Relaxed structures from a DFT study of SiF2I adsorbed on Si-terminated tetragonal WSi2(112)

They can include metastable forms and reference structures, such as a clean host or a free molecule. Learned potentials proposed many of the starting structures, and made any amorphous part.

A slab (F2ISi61W24), relaxed in rev-vdW-DF2 with the first 48 atoms held:
88
Lattice="12.8777 0 0 -3.2607 9.6582 0 0 0 25" pbc="T T F"
Si 3.079 3.092 6
Si 9.518 3.092 6
Si -0.154 6.311 6
Si 6.285 6.311 6
Si 3.051 9.531 6
Si 9.49 9.531 6
Si 5.51 2.3 6.67
Si 11.949 2.3 6.67
Si 2.276 5.519 6.67
Si 8.715 5.519 6.67
Si -0.957 8.739 6.67
Si 5.482 8.739 6.67
W 1.479 1.485 7.322
W 7.918 1.485 7.322
W 4.685 4.705 7.322
W 11.124 4.705 7.322
W 1.451 7.924 7.322
W 7.89 7.924 7.322
Si 3.887 0.671 7.973
Si 10.326 0.671 7.973
Si 0.654 3.89 7.973
Si 7.093 3.89 7.973
Si 3.86 7.109 7.973
Si 10.299 7.109 7.973
Si 3.085 3.098 8.643
Si 9.524 3.098 8.643
Si -0.148 6.317 8.643
Si 6.29 6.317 8.643
Si 3.057 9.537 8.643
Si 9.496 9.537 8.643
W 5.493 2.283 9.294
W 11.932 2.283 9.294
W 2.26 5.503 9.294
W 8.699 5.503 9.294
W -0.973 8.722 9.294
W 5.465 8.722 9.294
Si 1.462 1.468 9.946
Si 7.901 1.468 9.946
Si 4.668 4.688 9.946
Si 11.107 4.688 9.946
Si 1.435 7.907 9.946
Si 7.874 7.907 9.946
Si 3.893 0.676 10.616
Si 10.332 0.676 10.616
Si 0.66 3.896 10.616
Si 7.099 3.896 10.616
Si 3.866 7.115 10.616
Si 10.304 7.115 10.616
W 3.076 3.087 11.277
W 9.498 3.093 11.314
W -0.161 6.302 11.274
W 6.291 6.287 11.281
W 3.049 9.535 11.272
W 9.486 9.524 11.278
Si 5.483 2.314 11.852
Si 11.943 2.287 11.892
Si 2.272 5.513 11.881
Si 8.693 5.538 11.88
Si -0.963 8.741 11.872
Si 5.489 8.724 11.889
Si 1.468 1.446 12.749
Si 7.913 1.438 12.722
Si 11.167 4.669 12.667
Si 1.428 7.87 12.737
Si 4.655 4.661 12.781
Si 7.9 7.899 12.768
W 3.909 0.695 13.171
W 10.355 0.697 13.186
W 0.689 3.925 13.184
W 3.89 7.136 13.167
W 10.358 7.161 13.176
W 7.107 3.934 13.319
Si 6.287 6.348 13.841
Si 3.082 3.028 13.907
Si 9.508 2.964 13.945
Si -0.131 6.254 13.9
Si 3.051 9.409 13.858
Si 9.499 9.468 13.905
Si 9.275 5.292 14.321
Si 5.799 1.998 14.356
Si -0.623 2.15 14.397
Si 2.529 5.402 14.396
Si -0.678 8.615 14.368
Si 5.673 8.668 14.433
Si 6.731 4.267 15.739
F 5.441 4.999 16.383
F 7.901 4.738 16.76
I 6.095 1.929 17.013

A slab (F2ISi61W24), relaxed in rev-vdW-DF2 with the first 48 atoms held:
88
Lattice="12.8777 0 0 -3.2607 9.6582 0 0 0 25" pbc="T T F"
Si 3.079 3.092 6
Si 9.518 3.092 6
Si -0.154 6.311 6
Si 6.285 6.311 6
Si 3.051 9.531 6
Si 9.49 9.531 6
Si 5.51 2.3 6.67
Si 11.949 2.3 6.67
Si 2.276 5.519 6.67
Si 8.715 5.519 6.67
Si -0.957 8.739 6.67
Si 5.482 8.739 6.67
W 1.479 1.485 7.322
W 7.918 1.485 7.322
W 4.685 4.705 7.322
W 11.124 4.705 7.322
W 1.451 7.924 7.322
W 7.89 7.924 7.322
Si 3.887 0.671 7.973
Si 10.326 0.671 7.973
Si 0.654 3.89 7.973
Si 7.093 3.89 7.973
Si 3.86 7.109 7.973
Si 10.299 7.109 7.973
Si 3.085 3.098 8.643
Si 9.524 3.098 8.643
Si -0.148 6.317 8.643
Si 6.29 6.317 8.643
Si 3.057 9.537 8.643
Si 9.496 9.537 8.643
W 5.493 2.283 9.294
W 11.932 2.283 9.294
W 2.26 5.503 9.294
W 8.699 5.503 9.294
W -0.973 8.722 9.294
W 5.465 8.722 9.294
Si 1.462 1.468 9.946
Si 7.901 1.468 9.946
Si 4.668 4.688 9.946
Si 11.107 4.688 9.946
Si 1.435 7.907 9.946
Si 7.874 7.907 9.946
Si 3.893 0.676 10.616
Si 10.332 0.676 10.616
Si 0.66 3.896 10.616
Si 7.099 3.896 10.616
Si 3.866 7.115 10.616
Si 10.304 7.115 10.616
W 3.073 3.095 11.268
W 9.517 3.09 11.272
W -0.155 6.31 11.275
W 6.281 6.309 11.271
W 3.058 9.525 11.264
W 9.489 9.53 11.277
Si 5.51 2.3 11.874
Si 11.943 2.298 11.877
Si 2.268 5.518 11.875
Si 8.704 5.518 11.876
Si -0.959 8.737 11.868
Si 5.474 8.738 11.879
Si 1.472 1.454 12.765
Si 7.902 1.452 12.762
Si 4.668 4.671 12.757
Si 11.11 4.673 12.758
Si 1.434 7.906 12.776
Si 7.873 7.893 12.767
W 3.916 0.697 13.155
W 10.356 0.701 13.18
W 0.684 3.923 13.187
W 7.121 3.92 13.185
W 3.884 7.138 13.175
W 10.321 7.136 13.172
Si 3.085 3.035 13.889
Si 9.523 3.045 13.888
Si -0.167 6.282 13.886
Si 6.288 6.269 13.889
Si 3.047 9.483 13.893
Si 9.507 9.475 13.896
Si -0.73 2.21 14.374
Si 5.661 2.22 14.362
Si 2.469 5.433 14.371
Si 8.932 5.43 14.368
Si 5.665 8.658 14.381
Si -0.766 8.649 14.455
Si -0.654 8.633 16.791
F 2.08 0.348 17.432
F -1.507 7.471 17.495
I 1.703 8.339 17.47

A slab (F2ISi61W24), relaxed in rev-vdW-DF2 with the first 48 atoms held:
88
Lattice="12.8777 0 0 -3.2607 9.6582 0 0 0 25" pbc="T T F"
Si 3.079 3.092 6
Si 9.518 3.092 6
Si -0.154 6.311 6
Si 6.285 6.311 6
Si 3.051 9.531 6
Si 9.49 9.531 6
Si 5.51 2.3 6.67
Si 11.949 2.3 6.67
Si 2.276 5.519 6.67
Si 8.715 5.519 6.67
Si -0.957 8.739 6.67
Si 5.482 8.739 6.67
W 1.479 1.485 7.322
W 7.918 1.485 7.322
W 4.685 4.705 7.322
W 11.124 4.705 7.322
W 1.451 7.924 7.322
W 7.89 7.924 7.322
Si 3.887 0.671 7.973
Si 10.326 0.671 7.973
Si 0.654 3.89 7.973
Si 7.093 3.89 7.973
Si 3.86 7.109 7.973
Si 10.299 7.109 7.973
Si 3.085 3.098 8.643
Si 9.524 3.098 8.643
Si -0.148 6.317 8.643
Si 6.29 6.317 8.643
Si 3.057 9.537 8.643
Si 9.496 9.537 8.643
W 5.493 2.283 9.294
W 11.932 2.283 9.294
W 2.26 5.503 9.294
W 8.699 5.503 9.294
W -0.973 8.722 9.294
W 5.465 8.722 9.294
Si 1.462 1.468 9.946
Si 7.901 1.468 9.946
Si 4.668 4.688 9.946
Si 11.107 4.688 9.946
Si 1.435 7.907 9.946
Si 7.874 7.907 9.946
Si 3.893 0.676 10.616
Si 10.332 0.676 10.616
Si 0.66 3.896 10.616
Si 7.099 3.896 10.616
Si 3.866 7.115 10.616
Si 10.304 7.115 10.616
W 3.078 3.091 11.276
W 9.522 3.086 11.264
W -0.154 6.309 11.273
W 6.28 6.313 11.268
W 3.052 9.529 11.273
W 9.486 9.528 11.273
Si 5.507 2.298 11.872
Si 11.939 2.3 11.878
Si 2.272 5.517 11.877
Si 8.716 5.519 11.874
Si -0.968 8.738 11.876
Si 5.474 8.736 11.876
Si 1.464 1.453 12.761
Si 7.901 1.466 12.765
Si 4.679 4.671 12.763
Si 11.108 4.672 12.765
Si 1.442 7.892 12.753
Si 7.873 7.89 12.758
W 3.912 0.699 13.168
W 10.348 0.7 13.179
W 0.686 3.921 13.179
W 7.122 3.915 13.162
W 3.89 7.142 13.184
W 10.328 7.14 13.185
Si 3.097 3.031 13.896
Si 9.518 3.046 13.886
Si -0.146 6.26 13.892
Si 6.291 6.256 13.888
Si 3.033 9.488 13.892
Si 9.494 9.482 13.89
Si -0.72 2.202 14.376
Si 2.495 5.416 14.373
Si 8.869 5.441 14.361
Si -0.718 8.636 14.364
Si 5.666 8.655 14.373
Si 5.724 2.181 14.46
Si 5.697 1.986 16.802
F 7.016 2.635 17.447
F 4.462 2.745 17.489
I 2.378 9.278 17.528

A slab (F2ISi61W24), relaxed in rev-vdW-DF2 with the first 48 atoms held:
88
Lattice="12.8777 0 0 -3.2607 9.6582 0 0 0 25" pbc="T T F"
Si 3.079 3.092 6
Si 9.518 3.092 6
Si -0.154 6.311 6
Si 6.285 6.311 6
Si 3.051 9.531 6
Si 9.49 9.531 6
Si 5.51 2.3 6.67
Si 11.949 2.3 6.67
Si 2.276 5.519 6.67
Si 8.715 5.519 6.67
Si -0.957 8.739 6.67
Si 5.482 8.739 6.67
W 1.479 1.485 7.322
W 7.918 1.485 7.322
W 4.685 4.705 7.322
W 11.124 4.705 7.322
W 1.451 7.924 7.322
W 7.89 7.924 7.322
Si 3.887 0.671 7.973
Si 10.326 0.671 7.973
Si 0.654 3.89 7.973
Si 7.093 3.89 7.973
Si 3.86 7.109 7.973
Si 10.299 7.109 7.973
Si 3.085 3.098 8.643
Si 9.524 3.098 8.643
Si -0.148 6.317 8.643
Si 6.29 6.317 8.643
Si 3.057 9.537 8.643
Si 9.496 9.537 8.643
W 5.493 2.283 9.294
W 11.932 2.283 9.294
W 2.26 5.503 9.294
W 8.699 5.503 9.294
W -0.973 8.722 9.294
W 5.465 8.722 9.294
Si 1.462 1.468 9.946
Si 7.901 1.468 9.946
Si 4.668 4.688 9.946
Si 11.107 4.688 9.946
Si 1.435 7.907 9.946
Si 7.874 7.907 9.946
Si 3.893 0.676 10.616
Si 10.332 0.676 10.616
Si 0.66 3.896 10.616
Si 7.099 3.896 10.616
Si 3.866 7.115 10.616
Si 10.304 7.115 10.616
W 3.085 3.087 11.264
W 9.517 3.091 11.277
W -0.16 6.314 11.268
W 6.284 6.309 11.272
W 3.048 9.528 11.271
W 9.49 9.53 11.275
Si 5.501 2.299 11.879
Si 11.946 2.298 11.869
Si 2.277 5.519 11.874
Si 8.71 5.517 11.877
Si -0.965 8.738 11.875
Si 5.471 8.737 11.876
Si 1.461 1.468 12.776
Si 7.9 1.454 12.767
Si 4.669 4.672 12.762
Si 11.116 4.673 12.765
Si 1.435 7.891 12.757
Si 7.877 7.892 12.758
W 3.911 0.699 13.175
W 10.348 0.698 13.172
W 0.683 3.917 13.155
W 7.123 3.92 13.18
W 3.888 7.14 13.185
W 10.328 7.143 13.187
Si 3.074 3.044 13.893
Si 9.534 3.036 13.896
Si -0.148 6.254 13.889
Si 6.289 6.264 13.888
Si 3.054 9.488 13.889
Si 9.478 9.502 13.886
Si 5.694 2.219 14.381
Si 2.429 5.439 14.362
Si 8.915 5.43 14.373
Si 5.7 8.649 14.368
Si -0.763 8.652 14.371
Si -0.739 2.211 14.455
Si -0.627 2.189 16.792
F -1.155 3.561 17.436
F 11.4 1.024 17.491
I 1.73 1.897 17.471

A slab (F2ISi61W24), relaxed in rev-vdW-DF2 with the first 48 atoms held:
88
Lattice="12.8777 0 0 -3.2607 9.6582 0 0 0 25" pbc="T T F"
Si 3.079 3.092 6
Si 9.518 3.092 6
Si -0.154 6.311 6
Si 6.285 6.311 6
Si 3.051 9.531 6
Si 9.49 9.531 6
Si 5.51 2.3 6.67
Si 11.949 2.3 6.67
Si 2.276 5.519 6.67
Si 8.715 5.519 6.67
Si -0.957 8.739 6.67
Si 5.482 8.739 6.67
W 1.479 1.485 7.322
W 7.918 1.485 7.322
W 4.685 4.705 7.322
W 11.124 4.705 7.322
W 1.451 7.924 7.322
W 7.89 7.924 7.322
Si 3.887 0.671 7.973
Si 10.326 0.671 7.973
Si 0.654 3.89 7.973
Si 7.093 3.89 7.973
Si 3.86 7.109 7.973
Si 10.299 7.109 7.973
Si 3.085 3.098 8.643
Si 9.524 3.098 8.643
Si -0.148 6.317 8.643
Si 6.29 6.317 8.643
Si 3.057 9.537 8.643
Si 9.496 9.537 8.643
W 5.493 2.283 9.294
W 11.932 2.283 9.294
W 2.26 5.503 9.294
W 8.699 5.503 9.294
W -0.973 8.722 9.294
W 5.465 8.722 9.294
Si 1.462 1.468 9.946
Si 7.901 1.468 9.946
Si 4.668 4.688 9.946
Si 11.107 4.688 9.946
Si 1.435 7.907 9.946
Si 7.874 7.907 9.946
Si 3.893 0.676 10.616
Si 10.332 0.676 10.616
Si 0.66 3.896 10.616
Si 7.099 3.896 10.616
Si 3.866 7.115 10.616
Si 10.304 7.115 10.616
W 3.081 3.076 11.27
W 9.524 3.085 11.265
W -0.153 6.314 11.271
W 6.278 6.311 11.273
W 3.046 9.533 11.273
W 9.483 9.529 11.268
Si 11.94 2.303 11.877
Si 2.273 5.519 11.876
Si 8.716 5.523 11.866
Si -0.96 8.741 11.885
Si 5.474 8.732 11.875
Si 5.489 2.283 11.975
Si 7.932 1.479 12.677
Si 7.871 7.882 12.75
Si 1.455 1.446 12.768
Si 4.685 4.662 12.765
Si 11.111 4.672 12.769
Si 1.435 7.889 12.78
W 10.347 0.703 13.183
W 0.681 3.923 13.175
W 7.15 3.93 13.157
W 3.891 7.145 13.186
W 10.317 7.144 13.155
W 3.882 0.678 13.275
Si 9.528 3.042 13.889
Si 3.069 3.055 13.865
Si 6.288 6.236 13.9
Si -0.154 6.276 13.878
Si 3.058 9.494 13.864
Si 9.491 9.47 13.879
Si 8.925 5.44 14.341
Si -0.684 2.183 14.373
Si 2.507 5.413 14.375
Si 5.735 8.607 14.365
Si -0.826 8.598 14.519
Si 6.085 2.201 14.617
Si 4.379 1.095 15.732
F 3.413 1.92 16.73
F 1.774 9.642 16.71
I -1.331 8.36 16.974
